Relaxed structures: F-43m BP(110) on Imm2 SrSi6N8(110)

4 cells of BP(110) on 2 of SrSi6N8(110), with [1-10] along [1-11]; the film is strained by +2.6% and −1.8% in the plane and +0.2% along its normal. The learned potential PET-MAD placed the film on the substrate, for up to three pairs of terminations. DFT then relaxed up to 6 Å on each side of the interface, with the rest of the substrate held and the rest of the film rigid, and the same atoms of each slab alone.

The interface (56 B, 64 N, 56 P, 48 Si and 8 Sr atoms), relaxed in r2SCAN+rVV10:
232
Lattice="2.4033 6.0773 0 -7.21 6.0773 0 0 0 60.48" pbc="T T F"
N -4.198 4.016 7.197
N 0.608 4.016 7.197
Si 0.483 2.407 7.46
Si -1.921 8.485 7.46
Si -4.944 4.966 8.319
Si -0.137 4.966 8.319
N -1.733 4.891 8.634
N -4.136 10.968 8.634
N 0.266 1.736 8.965
N -2.138 7.814 8.965
Si -0.004 0.119 9.445
Si -2.408 6.196 9.445
N -4.128 5.882 9.541
N 0.678 5.882 9.541
Sr -2.336 2.981 10.346
Sr -4.74 9.058 10.346
Si -4.858 5.607 11.126
Si -0.052 5.607 11.126
N -6.548 6.016 11.062
N -1.741 6.016 11.062
N -4.544 4.015 11.561
N 0.263 4.015 11.561
N -4.153 6.812 12.197
N 0.654 6.812 12.197
Si -0.089 0.347 12.547
Si -2.493 6.424 12.547
Si -0.054 3.345 13.056
Si -2.457 9.423 13.056
N 0.646 1.758 13.222
N -1.757 7.835 13.222
N -1.757 3.194 13.405
N -4.16 9.271 13.405
Si -4.861 7.684 13.571
Si -0.054 7.684 13.571
Si -2.495 4.617 14.075
Si -4.898 10.694 14.075
N -4.156 4.217 14.414
N 0.65 4.217 14.414
N -4.539 6.998 15.063
N 0.268 6.999 15.063
Si -4.861 5.415 15.495
Si -0.054 5.415 15.495
N -1.757 5.046 15.588
N -4.16 11.123 15.588
Sr 0 1.981 16.311
Sr -2.404 8.058 16.311
N -4.16 4.993 17.035
N 0.646 4.993 17.035
Si -2.457 4.623 17.127
Si -4.861 10.7 17.127
N -2.136 3.04 17.56
N -4.539 9.117 17.56
N -6.56 5.822 18.209
N -1.753 5.822 18.209
Si -4.898 5.422 18.548
Si -0.092 5.422 18.548
Si -2.457 2.355 19.052
Si -4.861 8.432 19.052
N -4.16 6.845 19.218
N 0.646 6.845 19.218
N 0.646 2.204 19.401
N -1.757 8.281 19.401
Si -0.054 0.616 19.567
Si -2.457 6.693 19.567
Si -0.092 3.626 20.071
Si -2.495 9.704 20.071
N -1.753 3.227 20.41
N -4.156 9.304 20.41
N -6.942 6.008 21.059
N -2.136 6.008 21.059
Si -2.457 4.425 21.492
Si -4.861 10.502 21.492
N -4.16 4.056 21.584
N 0.646 4.056 21.584
Sr -4.807 7.068 22.307
Sr 0 7.068 22.307
N -1.757 4.003 23.031
N -4.16 10.08 23.031
Si -0.054 3.633 23.123
Si -2.457 9.71 23.123
N 0.268 2.05 23.556
N -2.136 8.127 23.556
N -4.156 4.831 24.205
N 0.65 4.831 24.205
Si -2.495 4.432 24.544
Si -4.898 10.509 24.544
Si -0.054 1.365 25.048
Si -2.457 7.442 25.048
N -6.564 5.854 25.214
N -1.757 5.854 25.214
N -4.16 7.29 25.397
N 0.646 7.29 25.397
Si -4.861 5.703 25.563
Si -0.054 5.703 25.563
Si -4.91 8.72 26.011
Si -2.485 2.633 26.124
N 0.649 2.229 26.389
N -1.746 8.303 26.459
N -4.536 5.04 27.035
N 0.25 4.966 27.055
Si -0.05 3.372 27.514
N -4.169 9.221 27.464
Si -2.458 9.553 27.501
N -1.767 3.08 27.674
Sr -2.353 5.928 28.092
Sr -4.738 12.005 28.265
N 0.643 2.781 29.03
Si -4.758 8.732 29.023
N -1.701 9.449 29.105
Si -2.528 2.675 29.228
N 0.032 7.047 29.4
N -4.132 7.216 29.379
N -4.242 10.014 29.95
Si -0.044 3.246 30.547
N -1.721 3.591 30.52
Si -2.673 10.04 30.457
Si 0.042 6.368 30.894
Si -4.219 6.972 31.032
N 0.629 4.754 31.107
N -5.138 5.516 31.245
B -2.243 4.033 31.977
B -6.229 5.645 32.245
P 0.378 1.56 32.265
P -2.56 6.024 32.279
B -5.051 8.485 32.326
P -1.497 9.039 32.258
P -5.392 10.483 32.307
B -0.939 7.143 32.385
P -1.081 3.739 33.775
B -0.654 1.846 33.902
B 0.65 4.824 33.882
P 0.152 6.751 33.939
B -2.465 9.427 33.916
P -5.297 5.277 33.971
B -3.61 6.343 33.957
P -4.073 8.247 33.972
P 0.422 1.456 35.518
B -2.119 4.096 35.46
P 1.634 4.472 35.536
P -2.557 5.987 35.536
B -0.918 7.122 35.532
P -1.363 9.041 35.499
B -6.348 5.624 35.557
B -5.135 8.643 35.552
B -0.63 1.818 37.127
P -1.071 3.719 37.102
B 0.57 4.851 37.13
P -5.275 5.241 37.14
B -3.627 6.366 37.134
P 0.134 6.76 37.135
P -4.068 8.273 37.138
B -2.422 9.411 37.12
P 0.435 1.441 38.733
B -2.128 4.091 38.734
P 1.636 4.479 38.733
B -6.334 5.61 38.734
P -2.569 5.998 38.733
B -0.927 7.13 38.734
B -5.133 8.649 38.734
P -1.368 9.037 38.733
B -0.626 1.812 40.338
P -1.067 3.72 40.338
B 0.575 4.851 40.338
P -5.273 5.239 40.338
B -3.631 6.37 40.338
P 0.134 6.758 40.338
P -4.072 8.277 40.338
B -2.429 9.409 40.338
P 0.435 1.441 41.942
B -2.128 4.091 41.943
P 1.636 4.479 41.942
B -6.334 5.61 41.943
P -2.569 5.998 41.942
B -0.927 7.13 41.943
B -5.133 8.649 41.943
P -1.368 9.037 41.942
B -0.626 1.812 43.547
P -1.067 3.72 43.547
B 0.575 4.851 43.547
P -5.273 5.239 43.547
B -3.631 6.37 43.547
P 0.134 6.758 43.547
P -4.072 8.277 43.547
B -2.429 9.409 43.547
P 0.435 1.441 45.151
B -2.128 4.091 45.152
P 1.636 4.479 45.151
B -6.334 5.61 45.152
P -2.569 5.998 45.151
B -0.927 7.13 45.152
B -5.133 8.649 45.152
P -1.368 9.037 45.151
B -0.626 1.812 46.756
P -1.067 3.72 46.756
B 0.575 4.851 46.756
P -5.273 5.239 46.756
B -3.631 6.37 46.756
P 0.134 6.758 46.756
P -4.072 8.277 46.756
B -2.429 9.409 46.756
P 0.435 1.441 48.36
B -2.128 4.091 48.361
P 1.636 4.479 48.36
B -6.334 5.61 48.361
P -2.569 5.998 48.36
B -0.927 7.13 48.361
B -5.133 8.649 48.361
P -1.368 9.037 48.36
B -0.63 1.814 49.955
P -1.07 3.722 49.968
B 0.572 4.852 49.955
P -5.276 5.241 49.968
B -3.634 6.372 49.955
P 0.132 6.76 49.968
P -4.074 8.28 49.968
B -2.432 9.41 49.955
P 0.461 1.438 51.569
B -2.126 4.091 51.591
P 1.663 4.476 51.569
B -6.332 5.611 51.591
P -2.543 5.996 51.569
B -0.924 7.13 51.591
B -5.13 8.649 51.591
P -1.342 9.034 51.569
B -0.842 1.917 52.851
B 0.36 4.956 52.851
B -3.846 6.475 52.851
B -2.644 9.514 52.851
P -1.106 3.766 53.316
P -5.312 5.285 53.316
P 0.095 6.805 53.316
P -4.111 8.324 53.316

The strained slab of F-43m BP(110) alone (56 B and 56 P atoms), relaxed in r2SCAN+rVV10:
112
Lattice="2.4033 6.0773 0 -7.21 6.0773 0 0 0 34.56" pbc="T T F"
P 0.372 1.501 6.7
P 1.573 4.54 6.7
P -2.633 6.059 6.699
P -1.431 9.098 6.699
B -2.365 4.211 7.174
B -6.571 5.731 7.175
B -1.165 7.25 7.175
B -5.369 8.77 7.175
B -0.638 1.818 8.439
P -1.055 3.723 8.45
B 0.563 4.857 8.439
B -3.643 6.376 8.438
B -2.441 9.414 8.439
P -5.261 5.242 8.45
P 0.146 6.762 8.45
P -4.06 8.28 8.451
P 0.423 1.446 10.05
P 1.624 4.486 10.05
P -2.582 6.005 10.05
P -1.38 9.044 10.049
B -2.142 4.099 10.07
B -6.348 5.618 10.07
B -0.941 7.138 10.07
B -5.146 8.657 10.07
B -0.634 1.817 11.663
P -1.075 3.723 11.666
B 0.567 4.856 11.663
P -5.281 5.242 11.666
B -3.638 6.375 11.663
P 0.127 6.762 11.666
P -4.079 8.281 11.666
B -2.437 9.414 11.662
P 0.425 1.445 13.268
B -2.139 4.096 13.268
P 1.626 4.484 13.268
B -6.344 5.615 13.268
P -2.579 6.003 13.268
B -0.937 7.134 13.268
B -5.143 8.654 13.268
P -1.378 9.042 13.268
B -0.636 1.817 14.873
P -1.077 3.724 14.872
B 0.565 4.855 14.873
P -5.283 5.243 14.872
B -3.641 6.375 14.873
P 0.124 6.763 14.872
P -4.082 8.282 14.872
B -2.439 9.413 14.873
P 0.425 1.445 16.477
B -2.139 4.096 16.477
P 1.626 4.484 16.477
B -6.344 5.615 16.477
P -2.579 6.003 16.477
B -0.937 7.134 16.477
B -5.143 8.654 16.477
P -1.378 9.042 16.477
B -0.636 1.817 18.082
P -1.077 3.724 18.081
B 0.565 4.855 18.082
P -5.283 5.243 18.081
B -3.641 6.375 18.082
P 0.124 6.763 18.081
P -4.082 8.282 18.081
B -2.439 9.413 18.082
P 0.425 1.445 19.686
B -2.139 4.096 19.686
P 1.626 4.484 19.686
B -6.344 5.615 19.686
P -2.579 6.003 19.686
B -0.937 7.134 19.686
B -5.143 8.654 19.686
P -1.378 9.042 19.686
B -0.636 1.817 21.291
P -1.077 3.724 21.291
B 0.565 4.855 21.291
P -5.283 5.243 21.291
B -3.641 6.375 21.291
P 0.124 6.763 21.291
P -4.082 8.282 21.291
B -2.439 9.413 21.291
P 0.425 1.445 22.895
B -2.139 4.096 22.895
P 1.626 4.484 22.895
B -6.344 5.615 22.895
P -2.579 6.003 22.895
B -0.937 7.134 22.895
B -5.143 8.654 22.895
P -1.378 9.042 22.895
B -0.64 1.818 24.489
P -1.08 3.726 24.502
B 0.562 4.857 24.489
P -5.286 5.245 24.502
B -3.644 6.376 24.489
P 0.121 6.765 24.502
P -4.084 8.284 24.502
B -2.442 9.415 24.489
P 0.451 1.442 26.103
B -2.136 4.096 26.125
P 1.653 4.481 26.103
B -6.342 5.615 26.125
P -2.553 6 26.103
B -0.935 7.134 26.125
B -5.14 8.654 26.125
P -1.352 9.039 26.103
B -0.852 1.922 27.386
B 0.35 4.961 27.386
B -3.856 6.48 27.386
B -2.654 9.518 27.386
P -1.116 3.771 27.85
P -5.322 5.29 27.85
P 0.085 6.809 27.85
P -4.121 8.329 27.85
